Relaxed structures: Fm-3m Au(111) on R-3m YOF(0001)

7 cells of Au(111) on 4 of YOF(0001), with [3-1-2] along [1-210]; the film is strained by −1.6% and −1.6% in the plane and +2.2% along its normal. The learned potential PET-MAD placed the film on the substrate, for up to three pairs of terminations. DFT then relaxed up to 6 Å on each side of the interface, with the rest of the substrate held and the rest of the film rigid, and the same atoms of each slab alone.

The interface (Au35F24O24Y24), relaxed in r2SCAN+rVV10:
107
Lattice="7.5721 0 0 -3.786 6.5576 0 0 0 43.2" pbc="T T F"
F 1.896 1.097 6.604
F 5.682 1.097 6.604
F 0.003 4.375 6.604
F 3.789 4.375 6.604
Y 0 2.186 7.667
Y 3.786 2.186 7.667
Y -1.893 5.464 7.667
Y 1.893 5.464 7.667
O 0.001 0 8.238
O 3.788 0 8.238
O -1.891 3.279 8.238
O 1.895 3.279 8.238
O 0 2.186 9.923
O 3.787 2.186 9.923
O -1.893 5.465 9.923
O 1.894 5.465 9.923
Y -0.001 0.001 10.485
Y 3.785 0.001 10.485
Y -1.894 3.279 10.485
Y 1.892 3.279 10.485
F 1.893 1.093 11.545
F 5.679 1.093 11.545
F 0 4.372 11.545
F 3.786 4.372 11.545
F 0 0 12.901
F 3.786 0 12.901
F -1.893 3.279 12.901
F 1.893 3.279 12.901
Y 1.893 1.093 13.947
Y 5.679 1.093 13.947
Y 0 4.372 13.947
Y 3.786 4.372 13.947
O 0 2.186 14.503
O 3.786 2.186 14.503
O -1.893 5.465 14.503
O 1.893 5.465 14.503
O 1.893 1.093 16.22
O 5.679 1.093 16.22
O 0 4.372 16.22
O 3.786 4.372 16.22
Y 0 2.186 16.776
Y 3.786 2.186 16.776
Y -1.893 5.465 16.776
Y 1.893 5.465 16.776
F 0 0 17.822
F 3.786 0 17.822
F -1.893 3.279 17.822
F 1.893 3.279 17.822
F -0.001 2.186 19.189
F 3.786 2.187 19.188
F -1.894 5.465 19.188
F 1.893 5.465 19.188
Y 0 0.001 20.233
Y 3.785 0.001 20.232
Y -1.893 3.279 20.233
Y 1.893 3.279 20.233
O 1.893 1.093 20.796
O 5.678 1.092 20.796
O 0.001 4.373 20.797
O 3.785 4.373 20.798
O 0.001 0.003 22.484
O 3.783 0.001 22.483
O -1.893 3.279 22.48
O 1.893 3.277 22.484
Y 1.893 1.093 23.048
Y 5.678 1.093 23.044
Y 0 4.373 23.044
Y 3.785 4.373 23.045
F -0.006 2.192 24.085
F 3.792 2.188 24.082
F -1.895 5.458 24.082
F 1.893 5.466 24.076
Au 6.804 0.019 26.783
Au 1.93 0.955 26.796
Au 4.642 1.878 26.786
Au -0.232 2.838 26.786
Au 2.471 3.762 26.783
Au -2.409 4.695 26.785
Au 0.302 5.638 26.783
Au 5.156 0.312 29.234
Au 0.288 1.249 29.237
Au 2.995 2.188 29.239
Au 5.698 3.123 29.227
Au 0.83 4.059 29.233
Au 3.535 4.997 29.234
Au -1.333 5.933 29.239
Au 3.527 0.598 31.633
Au 6.231 1.535 31.633
Au 1.364 2.471 31.633
Au 4.068 3.408 31.633
Au -0.8 4.345 31.633
Au 1.905 5.282 31.633
Au -2.963 6.219 31.633
Au 1.911 0.908 34.062
Au 4.615 1.845 34.062
Au -0.253 2.782 34.062
Au 2.451 3.719 34.062
Au -2.416 4.655 34.062
Au 0.288 5.592 34.062
Au 2.992 6.529 34.062
Au 5.157 0.285 36.553
Au 0.289 1.222 36.553
Au 2.993 2.159 36.553
Au 5.697 3.095 36.553
Au 0.83 4.032 36.553
Au 3.534 4.969 36.553
Au -1.334 5.906 36.553

The strained slab of Fm-3m Au(111) alone (Au35), relaxed in r2SCAN+rVV10:
35
Lattice="7.5721 0 0 -3.786 6.5576 0 0 0 23.04" pbc="T T F"
Au 6.798 0.02 6.655
Au 1.931 0.957 6.655
Au 4.635 1.893 6.655
Au -0.233 2.83 6.655
Au 2.471 3.767 6.655
Au -2.396 4.704 6.654
Au 0.308 5.641 6.655
Au 5.165 0.328 9.117
Au 0.297 1.266 9.117
Au 3.001 2.202 9.117
Au 5.706 3.139 9.117
Au 0.838 4.076 9.117
Au 3.542 5.013 9.117
Au -1.326 5.949 9.117
Au 3.541 0.638 11.522
Au 6.245 1.575 11.522
Au 1.377 2.512 11.522
Au 4.081 3.448 11.522
Au -0.786 4.385 11.522
Au 1.918 5.322 11.522
Au -2.95 6.259 11.522
Au 6.792 0.012 13.951
Au 1.924 0.948 13.951
Au 4.628 1.885 13.951
Au -0.239 2.822 13.951
Au 2.465 3.759 13.951
Au -2.403 4.696 13.951
Au 0.302 5.632 13.951
Au 5.17 0.325 16.441
Au 0.302 1.262 16.441
Au 3.007 2.199 16.441
Au 5.711 3.136 16.441
Au 0.843 4.072 16.441
Au 3.547 5.009 16.441
Au -1.32 5.946 16.441
